Relaxed crystal structures

Ba2Al2Te5 (R-3m), relaxed in r2SCAN:
{"group": "R-3m", "cell": {"a": 4.525, "c": 58.323}, "sites": [["Ba", "6c", 0, 0, 0.2953], ["Al", "6c", 0, 0, 0.4511], ["Te", "3a", 0, 0, 0], ["Te", "6c", 0, 0, 0.1973], ["Te", "6c", 0, 0, 0.4081]]}

Ba2Al2Te5 (Pbca), relaxed in r2SCAN:
{"group": "Pbca", "cell": {"a": 14.489, "b": 13.904, "c": 12.976}, "sites": [["Ba", "8c", 0.3102, 0.26, 0.2462], ["Ba", "8c", 0.1954, 0.0286, 0.4966], ["Al", "8c", 0.0486, 0.2012, 0.9348], ["Al", "8c", 0.0264, 0.0398, 0.224], ["Te", "8c", 0.9363, 0.1177, 0.0685], ["Te", "8c", 0.0421, 0.1334, 0.7445], ["Te", "8c", 0.9761, 0.3761, 0.9023], ["Te", "8c", 0.2176, 0.218, 0.9922], ["Te", "8c", 0.2041, 0.0194, 0.232]]}

Ba2Al2Te5 (Cmc21), relaxed in r2SCAN:
{"group": "Cmc2_1", "cell": {"a": 4.411, "b": 21.038, "c": 14.416}, "sites": [["Ba", "4a", 0.5, 0.1227, 0.845], ["Ba", "4a", 0, 0.3821, 0.9614], ["Al", "4a", 0, 0.0391, 0.0726], ["Al", "4a", 0, 0.2393, 0.1696], ["Te", "4a", 0, 0.1606, 0.0315], ["Te", "4a", 0, 0.0003, 0.9004], ["Te", "4a", 0.5, -0.0018, 0.1596], ["Te", "4a", 0, 0.2105, 0.3396], ["Te", "4a", 0.5, 0.3187, 0.148]]}

Ba2Al2Te5 (C2/c), relaxed in r2SCAN:
{"group": "C2/c", "cell": {"a": 15.111, "b": 7.205, "c": 12.649, "beta": 90.31}, "sites": [["Ba", "8f", 0.1784, 0.5155, 0.1222], ["Al", "8f", 0.0529, 0.0578, 0.1002], ["Te", "4e", 0, 0.283, 0.25], ["Te", "8f", 0.2214, -0.0002, 0.1274], ["Te", "8f", 0.0375, 0.2463, 0.9195]]}

Ba2Al2Te5 (Aea2), relaxed in r2SCAN:
{"group": "Aea2", "cell": {"a": 13.338, "b": 14.699, "c": 7.005}, "sites": [["Ba", "8b", 0.1273, 0.1878, 0], ["Al", "8b", 0.158, 0.4248, 0.4986], ["Te", "4a", 0, 0, 0.1767], ["Te", "8b", 0.1245, 0.2503, 0.5043], ["Te", "8b", 0.174, 0.486, 0.15]]}

Ba2Al2Te5 (C2/c), relaxed in r2SCAN:
{"group": "C2/c", "cell": {"a": 15.205, "b": 14.291, "c": 12.647, "beta": 84.99}, "sites": [["Ba", "8f", 0.1611, 0.7515, 0.7541], ["Ba", "8f", 0.1618, 0.4524, 0.5515], ["Al", "8f", 0.1345, 0.9449, 0.2242], ["Al", "8f", 0.0198, 0.7458, 0.4138], ["Te", "8f", 0.2769, 0.0411, 0.1958], ["Te", "8f", 0.0158, 0.6434, 0.5845], ["Te", "4e", 0, 0.0582, 0.25], ["Te", "4e", 0, 0.6372, 0.25], ["Te", "8f", 0.1567, 0.8555, 0.4018], ["Te", "8f", 0.8601, 0.8263, 0.4384]]}

Ba2Al2Te5 (Pc), relaxed in r2SCAN:
{"group": "Pc", "cell": {"a": 7.272, "b": 13.835, "c": 13.32, "beta": 90.89}, "sites": [["Ba", "2a", 0.62, 0.0103, 0.246], ["Ba", "2a", 0.3998, 0.4909, 0.7489], ["Ba", "2a", 0.4916, 0.7586, 0.4975], ["Ba", "2a", 0.5456, 0.7396, 0.0019], ["Al", "2a", 0.1002, 0.9737, 0.9349], ["Al", "2a", 0.9253, 0.5236, 0.053], ["Al", "2a", 0.0512, 0.7875, 0.2283], ["Al", "2a", 0.9692, 0.7134, 0.7638], ["Te", "2a", 0.9095, 0.8845, 0.075], ["Te", "2a", 0.1169, 0.6266, 0.9233], ["Te", "2a", 0.1023, 0.8901, 0.7567], ["Te", "2a", 0.9052, 0.6124, 0.2284], ["Te", "2a", 0.9223, 0.1389, 0.8985], ["Te", "2a", 0.1054, 0.3628, 0.0972], ["Te", "2a", 0.4389, 0.9922, 0.9923], ["Te", "2a", 0.588, 0.4898, -0.0012], ["Te", "2a", 0.4046, 0.7701, 0.2431], ["Te", "2a", 0.6146, 0.7286, 0.7494]]}

Ba2Al2Te5 (P1), relaxed in r2SCAN:
{"group": "P1", "cell": {"a": 12.146, "b": 6.597, "c": 9.551, "alpha": 99.27, "beta": 71.97, "gamma": 87.61}, "sites": [["Ba", "1a", 0.166, 0.328, 0.337], ["Ba", "1a", 0.6628, 0.3301, 0.3329], ["Ba", "1a", 0.8399, 0.7069, 0.6532], ["Ba", "1a", 0.3301, 0.1016, 0.6536], ["Al", "1a", -0.0089, 0.2486, 0.0064], ["Al", "1a", 0.0036, 0.7509, 0.0085], ["Al", "1a", 0.5036, 0.2311, 0.0005], ["Al", "1a", 0.4895, 0.722, 0.0049], ["Te", "1a", 0.1658, -0.0034, 0.0045], ["Te", "1a", 0.8318, -0.0047, 0.0005], ["Te", "1a", 0.3298, 0.4742, -0.007], ["Te", "1a", 0.6685, 0.4774, -0.0115], ["Te", "1a", 0.9372, 0.563, 0.2356], ["Te", "1a", 0.0551, 0.4429, 0.7783], ["Te", "1a", 0.4429, 0.0305, 0.2305], ["Te", "1a", 0.5517, 0.9167, 0.7743], ["Te", "1a", 0.8727, 0.1716, 0.4945], ["Te", "1a", 0.3744, 0.5578, 0.4953]]}
